Relaxed point defects in SrZnAsF (P4/nmm)

Each is one defect in a periodic cell, named by the atoms that it adds and removes. Nearby atoms may have rearranged, and its site needn't be the most stable one. Unless it was free, the lattice is the bulk crystal's, which may come from another functional.

Sr in place of one As atom (As15F16Sr17Zn16, charge +2, atomic moments summing to 0.5 μB), loosely relaxed in r2SCAN:
64
Lattice="-8.1959 -8.1959 0 8.1959 -8.1959 0 0 -8.1959 9.1222" pbc="T T T"
F -3.014 -13.298 0.048
F -1.051 -11.31 0.042
F 3.095 -11.312 0.042
F -5.101 -11.227 0.041
F -3.133 -9.246 0.049
F 5.182 -9.241 0.048
F -3.133 -5.096 0.05
F -1.051 -3.031 0.041
Sr 1.025 -15.367 1.388
Sr 1.023 -11.284 1.375
Sr -3.098 -7.171 1.38
Sr 5.147 -7.171 1.388
Sr 1.022 -3.06 1.375
Sr -3.076 -11.269 1.512
Sr 5.121 -11.268 1.511
Sr 1.021 -7.172 1.59
As -1.003 -17.388 3.019
As 3.05 -13.355 3.022
As -5.136 -13.33 2.995
As -1 -13.346 3.015
As -5.142 -9.185 3.019
As -1.005 -9.208 2.996
As 3.062 -9.208 2.993
As -1.01 -5.135 2.997
Zn -0.977 -19.448 4.51
Zn -3.053 -17.352 4.502
Zn -3.051 -13.376 4.494
Zn 5.106 -13.383 4.502
Zn -0.983 -11.287 4.507
Zn 3.026 -11.29 4.504
Zn -5.162 -11.248 4.505
Zn -3.085 -9.153 4.495
Zn 1.032 -9.243 4.526
Zn 1.026 -5.099 4.527
Zn 1.024 -17.277 4.556
Zn -5.107 -15.366 4.578
Zn 1.023 -13.456 4.554
Zn -1.041 -7.173 4.578
Zn -0.861 -15.366 4.682
Zn 2.911 -15.371 4.684
As -3.07 -11.268 5.974
As 5.122 -11.268 5.972
As 1.031 -19.363 6.088
As -3.054 -15.363 6.104
As 5.105 -15.368 6.105
As 1.025 -11.373 6.087
As 1.026 -7.17 6.069
Sr 1.025 -15.367 7.362
Sr -0.993 -21.542 7.712
Sr -1.286 -17.646 7.693
Sr 3.333 -17.645 7.698
Sr -5.154 -17.389 7.709
Sr -5.154 -13.346 7.709
Sr -1.289 -13.087 7.692
Sr 3.335 -13.088 7.696
Sr -0.993 -9.191 7.712
F 1.023 -17.293 8.829
F 1.023 -13.44 8.827
F -0.918 -15.366 8.856
F 2.963 -15.366 8.852
F 1.026 -21.509 9.097
F -5.125 -15.367 9.098
F 7.176 -15.367 9.104
F 1.026 -9.226 9.097

Zn in place of one F atom (As16F15Sr16Zn17, charge +1), loosely relaxed in r2SCAN:
64
Lattice="-8.1959 -8.1959 0 8.1959 -8.1959 0 0 -8.1959 9.1222" pbc="T T T"
F -1.026 -11.276 0.009
F 3.092 -11.166 0.023
F 5.135 -9.194 0.002
F 3.074 -7.171 0.028
F 5.135 -5.149 0.002
F 3.092 -3.175 0.022
F -1.026 -3.066 0.008
F -0.977 -15.366 0.058
Sr -3.149 -7.171 1.288
Sr -3.064 -11.298 1.423
Sr 1.031 -11.268 1.388
Sr 5.132 -11.24 1.423
Sr 1.011 -7.171 1.401
Sr 5.114 -7.171 1.419
Sr 1.031 -3.073 1.386
Sr 0.847 -15.365 1.76
As -5.125 -13.323 3.047
As 3.059 -13.332 2.989
As -5.139 -9.207 2.989
As -1.027 -9.214 2.977
As 3.072 -9.219 3.047
As -1.026 -5.136 2.973
As -1.069 -17.422 3.078
As -1.069 -13.311 3.074
Zn 5.119 -13.36 4.493
Zn 3.082 -11.313 4.535
Zn 7.187 -11.309 4.536
Zn -5.113 -11.228 4.534
Zn -1.007 -11.236 4.543
Zn 1.017 -9.264 4.515
Zn -3.078 -9.18 4.497
Zn -1.081 -7.176 4.503
Zn 1.014 -5.09 4.514
Zn -3.095 -17.412 4.592
Zn 1.021 -17.42 4.559
Zn -5.115 -15.369 4.594
Zn 3.072 -15.368 4.572
Zn -3.096 -13.314 4.59
Zn 1.02 -13.317 4.558
Zn -1.103 -15.364 4.662
As 0.98 -7.179 6.044
As 1.027 -19.449 6.079
As 1.013 -15.367 6.088
As 5.121 -15.365 6.081
As 1.026 -11.293 6.084
As 5.169 -11.341 6.052
As -3.026 -11.197 6.058
As -3.123 -15.363 6.18
Sr -4.977 -17.776 7.556
Sr -4.977 -12.955 7.555
Sr -1.018 -21.52 7.744
Sr -1.007 -17.425 7.737
Sr 3.084 -17.348 7.719
Sr 3.084 -13.386 7.719
Sr -1.008 -13.31 7.736
Sr -1.017 -9.214 7.745
Zn -6.114 -15.364 8.329
F 1.025 -21.495 9.116
F -3.094 -17.467 9.092
F 1.032 -17.406 9.116
F -1.045 -15.366 9.117
F -3.096 -13.268 9.091
F 1.031 -13.328 9.115
F 1.027 -9.235 9.115

One Zn vacancy (As32F32Sr32Zn31, charge -2), relaxed in r2SCAN:
127
Lattice="8.1959 8.1959 -9.1222 8.1959 -8.1959 -9.1222 -8.1959 8.1959 -9.1222" pbc="T T T"
As 7.176 7.191 -24.333
Zn 7.217 5.171 -22.823
Zn 5.141 7.185 -22.805
As 5.127 5.128 -21.273
As 9.232 5.138 -21.29
As 5.091 9.22 -21.264
Sr 11.269 3.087 -19.661
Sr 3.073 7.177 -19.652
Sr 7.176 7.189 -19.656
Sr 3.073 11.263 -19.652
Sr 3.073 3.076 -19.637
Sr 7.174 3.079 -19.646
F 3.073 1.025 -18.258
F 11.269 1.024 -18.251
F 3.073 5.136 -18.27
F 3.073 13.304 -18.27
F 7.167 1.024 -18.248
F 1.021 3.071 -18.247
F 5.126 3.071 -18.248
F 9.223 3.073 -18.246
F 13.315 3.073 -18.246
F 7.169 5.123 -18.244
F 1.028 7.172 -18.239
F 5.119 7.172 -18.239
F 3.074 9.22 -18.245
F 7.154 9.22 -18.216
F 1.028 11.269 -18.239
F 5.119 11.269 -18.239
F 1.021 15.369 -18.247
Sr 1.049 1.025 -16.797
Sr 5.098 1.024 -16.798
Sr 9.21 1.024 -16.835
Sr 13.329 1.024 -16.835
Sr 1.043 5.112 -16.826
Sr 5.103 5.112 -16.826
Sr 9.217 5.12 -16.845
Sr 1.033 9.22 -16.83
Sr 5.114 9.22 -16.83
Sr 1.043 13.329 -16.825
As 3.074 -1.049 -15.27
As 3.074 3.098 -15.27
As 7.166 -1.005 -15.21
As 11.27 -1.024 -15.223
As -1.019 3.054 -15.211
As 7.166 3.053 -15.21
As 11.27 3.072 -15.223
As -1.02 7.165 -15.215
As 3.073 7.201 -15.225
As 7.167 7.165 -15.215
As 3.074 11.239 -15.225
As -1.02 11.276 -15.215
Zn 3.074 -3.042 -13.762
Zn 3.074 5.09 -13.762
Zn 11.269 -3.06 -13.688
Zn 7.125 -3.025 -13.7
Zn 9.202 -1.011 -13.683
Zn 1.188 -0.86 -13.676
Zn 4.96 -0.86 -13.675
Zn 11.269 1.024 -13.682
Zn 1.188 2.909 -13.675
Zn 4.96 2.909 -13.675
Zn -3.055 3.06 -13.683
Zn 9.202 3.059 -13.683
Zn -0.979 5.073 -13.7
Zn 7.125 5.073 -13.7
Zn 11.269 5.108 -13.688
Zn -3.058 7.157 -13.672
Zn 1.04 7.153 -13.659
Zn 5.107 7.153 -13.66
Zn 9.205 7.157 -13.672
Zn -1.011 9.22 -13.702
Zn 3.073 9.22 -13.703
Zn 7.157 9.22 -13.701
Zn -3.058 11.283 -13.672
Zn 1.04 11.287 -13.66
Zn -0.995 1.024 -13.636
Zn 7.141 1.024 -13.635
As 5.109 -3.058 -12.167
As 9.215 -3.068 -12.151
As -3.069 5.118 -12.151
As 1.037 5.107 -12.167
As 5.109 5.107 -12.167
As 9.215 5.117 -12.151
As -3.072 9.22 -12.153
As 0.978 1.025 -12.092
As 5.166 1.025 -12.093
As 9.252 1.024 -12.143
As 1.024 9.22 -12.145
As 5.122 9.22 -12.145
Sr 3.073 -0.998 -10.576
Sr 3.073 3.047 -10.576
Sr 7.169 -5.117 -10.524
Sr 7.166 -1.006 -10.534
Sr -1.02 3.055 -10.534
Sr 7.166 3.055 -10.533
Sr -5.123 7.169 -10.514
Sr -1.022 7.166 -10.523
Sr 3.073 7.158 -10.539
Sr 7.169 7.166 -10.524
F 7.176 -7.171 -9.125
F 3.073 -3.066 -9.13
F 7.173 -3.072 -9.122
F 1.027 -1.028 -9.117
F 5.12 -1.028 -9.117
F 3.073 1.024 -9.119
F 7.189 1.024 -9.093
F 1.027 3.076 -9.117
F 5.12 3.077 -9.117
F -1.027 5.121 -9.122
F 3.073 5.115 -9.13
F 7.173 5.121 -9.122
F -3.07 7.173 -9.125
F 1.027 7.172 -9.124
F 5.119 7.172 -9.124
Sr 5.126 -3.077 -7.723
Sr 1.023 1.024 -7.732
Sr 5.124 1.024 -7.732
Sr -3.093 5.133 -7.703
Sr 1.021 5.125 -7.723
Sr 5.126 5.125 -7.723
As 3.074 -1.028 -6.092
As -1.029 3.08 -6.093
As 3.073 3.076 -6.092
Zn 3.072 1.024 -4.573
Zn 1.009 3.088 -4.55
Zn -3.089 3.092 -4.537
As 1.021 1.024 -3.03
